Relaxed structures: P63/mmc Mg(0001) on R-3m LiPb(11-20)

16 cells of Mg(0001) on 8 of LiPb(11-20), with [14-50] along [1-100]; the film is strained by +4.0% and −1.2% in the plane and −0.7% along its normal. The learned potential PET-MAD placed the film on the substrate, for up to three pairs of terminations. DFT then relaxed up to 6 Å on each side of the interface, with the rest of the substrate held and the rest of the film rigid, and the same atoms of each slab alone.

The interface (Li40Mg80Pb40), relaxed in r2SCAN+rVV10:
160
Lattice="-7.0233 4.9863 0 -7.0993 -14.959 0 0 0 35.84" pbc="T T F"
Li -7.105 -14.948 6.513
Pb -8.859 -12.453 6.515
Li -10.608 -9.962 6.513
Li -7.086 -9.962 6.513
Pb -12.361 -7.467 6.515
Pb -8.84 -7.467 6.515
Pb -5.319 -7.467 6.515
Li -10.589 -4.976 6.513
Li -7.067 -4.976 6.513
Li -3.546 -4.976 6.513
Pb -8.821 -2.481 6.515
Pb -5.3 -2.481 6.515
Pb -1.779 -2.481 6.515
Li -7.048 0.011 6.513
Li -3.527 0.011 6.513
Pb -5.281 2.506 6.515
Li -10.613 -12.452 9.042
Li -7.092 -12.452 9.042
Pb -12.368 -9.959 8.957
Pb -8.847 -9.959 8.957
Pb -5.325 -9.959 8.957
Li -10.594 -7.465 9.042
Li -7.073 -7.465 9.042
Li -3.552 -7.465 9.042
Pb -8.827 -4.973 8.957
Pb -5.306 -4.973 8.957
Li -7.054 -2.479 9.042
Li -3.533 -2.479 9.042
Pb -8.808 0.014 8.957
Pb -5.287 0.014 8.957
Pb -1.766 0.014 8.957
Li -7.035 2.507 9.042
Pb -8.85 -12.466 11.483
Li -10.601 -9.973 11.483
Li -7.08 -9.973 11.483
Pb -12.352 -7.479 11.483
Pb -8.831 -7.479 11.483
Pb -5.31 -7.479 11.483
Li -10.582 -4.986 11.483
Li -7.061 -4.986 11.483
Li -3.54 -4.986 11.483
Pb -8.812 -2.493 11.483
Pb -5.291 -2.493 11.483
Pb -1.77 -2.493 11.483
Li -7.042 0 11.483
Li -3.521 0 11.483
Li 0 0 11.483
Pb -5.272 2.493 11.483
Pb -5.361 -5.004 13.822
Pb -8.768 -4.941 13.819
Pb -8.801 -10.015 13.862
Pb -12.293 -9.941 13.922
Pb -1.819 -0.037 13.911
Pb -5.303 0.063 13.869
Li -10.594 -12.462 14.035
Li -7.082 -12.52 14.034
Pb -5.267 -10.042 13.957
Li -10.473 -7.483 14
Li -7.047 -7.522 13.975
Li -3.552 -7.47 13.996
Li -3.653 -2.477 14.014
Li -7.081 -2.422 14.003
Pb -8.865 0.078 13.97
Li -7.036 2.545 14.041
Li -7.104 -10.266 16.327
Li -10.141 -4.958 16.319
Li -7.101 -4.936 16.317
Li -6.967 0.309 16.348
Li -7.032 4.943 16.315
Li -10.421 -10.01 16.377
Li -4.057 -5.002 16.368
Li -3.638 0.029 16.392
Pb -5.318 -7.83 16.466
Pb -8.639 -7.597 16.517
Pb -12.131 -7.526 16.472
Pb -2.008 -2.512 16.494
Pb -8.854 -2.081 16.514
Pb -8.811 -12.633 16.583
Pb -5.498 -2.347 16.566
Pb -5.215 2.655 16.568
Mg -6.613 -12.265 19.015
Mg -12.551 -10.345 18.974
Mg -7.358 -9.047 19.044
Mg -10.422 -8.164 19.019
Mg -11.445 -5.106 18.97
Mg -2.666 -4.878 18.972
Mg -3.687 -1.803 19.041
Mg -1.553 0.364 18.986
Mg -7.476 2.299 19.006
Mg -9.572 -11.262 19.115
Mg -8.202 -6.022 19.081
Mg -5.88 -3.995 19.101
Mg -6.761 -0.929 19.072
Mg -4.526 1.29 19.118
Mg -5.013 -6.918 19.184
Mg -9.058 -3.133 19.192
Mg -8.303 -12.694 21.596
Mg -11.361 -11.754 21.596
Mg -6.105 -10.491 21.576
Mg -9.15 -9.52 21.615
Mg -12.222 -8.594 21.581
Mg -6.912 -7.356 21.616
Mg -10.015 -6.405 21.575
Mg -4.623 -5.202 21.642
Mg -7.72 -4.29 21.646
Mg -10.874 -3.361 21.638
Mg -2.427 -3.058 21.578
Mg -5.524 -2.134 21.622
Mg -8.628 -1.209 21.61
Mg -3.333 0.042 21.606
Mg -6.418 0.972 21.601
Mg -7.28 4.139 21.562
Mg -6.421 -12.323 24.168
Mg -9.499 -11.388 24.168
Mg -12.576 -10.453 24.168
Mg -7.29 -9.207 24.168
Mg -10.367 -8.272 24.168
Mg -5.081 -7.025 24.168
Mg -8.158 -6.09 24.168
Mg -11.235 -5.155 24.168
Mg -2.872 -4.843 24.168
Mg -5.949 -3.909 24.168
Mg -9.026 -2.974 24.168
Mg -3.74 -1.727 24.168
Mg -6.817 -0.792 24.168
Mg -1.531 0.455 24.168
Mg -4.608 1.389 24.168
Mg -7.686 2.324 24.168
Mg -8.232 -12.708 26.746
Mg -11.309 -11.773 26.746
Mg -6.023 -10.526 26.746
Mg -9.1 -9.591 26.746
Mg -12.178 -8.656 26.746
Mg -6.891 -7.41 26.746
Mg -9.969 -6.475 26.746
Mg -4.682 -5.228 26.746
Mg -7.759 -4.293 26.746
Mg -10.837 -3.358 26.746
Mg -2.473 -3.047 26.746
Mg -5.55 -2.112 26.746
Mg -8.628 -1.177 26.746
Mg -3.341 0.07 26.746
Mg -6.419 1.005 26.746
Mg -7.287 4.121 26.746
Mg -6.422 -12.322 29.343
Mg -9.499 -11.387 29.343
Mg -12.577 -10.452 29.343
Mg -7.29 -9.206 29.343
Mg -10.368 -8.271 29.343
Mg -5.081 -7.024 29.343
Mg -8.159 -6.089 29.343
Mg -11.236 -5.154 29.343
Mg -2.872 -4.843 29.343
Mg -5.95 -3.907 29.343
Mg -9.027 -2.973 29.343
Mg -3.741 -1.726 29.343
Mg -6.818 -0.791 29.343
Mg -1.532 0.456 29.343
Mg -4.609 1.391 29.343
Mg -7.686 2.325 29.343

The strained slab of P63/mmc Mg(0001) alone (Mg80), relaxed in r2SCAN+rVV10:
80
Lattice="-7.0233 4.9863 0 -7.0993 -14.959 0 0 0 24" pbc="T T F"
Mg -6.423 -12.321 6.828
Mg -9.501 -11.386 6.829
Mg -12.578 -10.451 6.828
Mg -7.29 -9.206 6.827
Mg -10.369 -8.271 6.827
Mg -5.083 -7.023 6.828
Mg -8.16 -6.09 6.828
Mg -11.236 -5.154 6.827
Mg -2.873 -4.842 6.827
Mg -5.952 -3.907 6.827
Mg -9.028 -2.972 6.832
Mg -3.741 -1.726 6.827
Mg -6.819 -0.793 6.83
Mg -1.532 0.456 6.829
Mg -4.61 1.389 6.829
Mg -7.688 2.326 6.828
Mg -8.243 -12.703 9.425
Mg -11.321 -11.767 9.424
Mg -6.033 -10.52 9.425
Mg -9.111 -9.585 9.425
Mg -12.188 -8.652 9.425
Mg -6.902 -7.402 9.425
Mg -9.981 -6.469 9.424
Mg -4.692 -5.222 9.426
Mg -7.771 -4.288 9.425
Mg -10.848 -3.352 9.425
Mg -2.484 -3.041 9.424
Mg -5.56 -2.105 9.425
Mg -8.638 -1.171 9.422
Mg -3.352 0.075 9.425
Mg -6.43 1.011 9.424
Mg -7.298 4.126 9.425
Mg -6.419 -12.326 11.999
Mg -9.496 -11.392 11.999
Mg -12.574 -10.457 11.999
Mg -7.287 -9.21 11.999
Mg -10.365 -8.275 11.999
Mg -5.078 -7.029 11.999
Mg -8.156 -6.094 11.999
Mg -11.233 -5.159 11.999
Mg -2.869 -4.847 11.999
Mg -5.947 -3.912 11.999
Mg -9.024 -2.977 11.999
Mg -3.738 -1.731 11.999
Mg -6.815 -0.796 11.999
Mg -1.529 0.451 11.999
Mg -4.606 1.386 11.999
Mg -7.684 2.321 11.999
Mg -8.229 -12.711 14.577
Mg -11.307 -11.776 14.577
Mg -6.021 -10.53 14.577
Mg -9.098 -9.595 14.577
Mg -12.175 -8.66 14.577
Mg -6.889 -7.413 14.577
Mg -9.966 -6.479 14.577
Mg -4.68 -5.232 14.577
Mg -7.757 -4.297 14.577
Mg -10.835 -3.362 14.577
Mg -2.471 -3.05 14.577
Mg -5.548 -2.115 14.577
Mg -8.626 -1.18 14.577
Mg -3.339 0.066 14.577
Mg -6.417 1.001 14.577
Mg -7.285 4.118 14.577
Mg -6.42 -12.325 17.173
Mg -9.497 -11.39 17.173
Mg -12.575 -10.456 17.173
Mg -7.288 -9.209 17.173
Mg -10.366 -8.274 17.173
Mg -5.079 -7.027 17.173
Mg -8.156 -6.092 17.173
Mg -11.234 -5.158 17.173
Mg -2.87 -4.846 17.173
Mg -5.947 -3.911 17.173
Mg -9.025 -2.976 17.173
Mg -3.738 -1.729 17.173
Mg -6.816 -0.795 17.173
Mg -1.529 0.452 17.173
Mg -4.607 1.387 17.173
Mg -7.684 2.322 17.173
